Relaxed crystal structures

CaVP2O7 (P-1), relaxed in r2SCAN+U:
{"group": "P-1", "cell": {"a": 6.493, "b": 6.59, "c": 6.606, "alpha": 66.01, "beta": 87.29, "gamma": 82.97}, "sites": [["Ca", "2i", 0.1284, 0.2363, 0.3106], ["V", "2i", 0.3508, 0.3988, 0.7225], ["P", "2i", 0.1428, 0.7353, 0.2415], ["P", "2i", 0.3725, 0.8631, 0.8215], ["O", "2i", 0.0248, 0.384, 0.8051], ["O", "2i", 0.0648, 0.8817, 0.3596], ["O", "2i", 0.2316, 0.8998, 0.0156], ["O", "2i", 0.2636, 0.708, 0.757], ["O", "2i", 0.322, 0.5543, 0.3612], ["O", "2i", 0.3733, 0.1003, 0.6468], ["O", "2i", 0.414, 0.2423, 0.0762]]}

HoCrO4Br (C2/m), relaxed in r2SCAN+U:
{"group": "C2/m", "cell": {"a": 10.085, "b": 7.031, "c": 6.644, "beta": 104.86}, "sites": [["Ho", "4i", 0.2348, 0, 0.1219], ["Cr", "4i", 0.3621, 0, 0.7326], ["Br", "4i", 0.0173, 0, 0.7539], ["O", "4i", 0.2916, 0, 0.485], ["O", "4i", 0.4726, 0, 0.227], ["O", "8j", 0.1885, 0.3164, 0.1456]]}

HoCrO4Br (P-1), relaxed in r2SCAN+U:
{"group": "P-1", "cell": {"a": 5.932, "b": 6.347, "c": 6.605, "alpha": 103.3, "beta": 100.66, "gamma": 69.91}, "sites": [["Ho", "2i", 0.2346, 0.2356, 0.1219], ["Cr", "2i", 0.3806, 0.3451, 0.7309], ["Br", "2i", 0.0637, 0.9701, 0.751], ["O", "2i", 0.323, 0.2631, 0.4819], ["O", "2i", 0.4477, 0.4949, 0.2281], ["O", "2i", 0.8722, 0.52, 0.155], ["O", "2i", 0.4905, 0.8716, 0.1391]]}
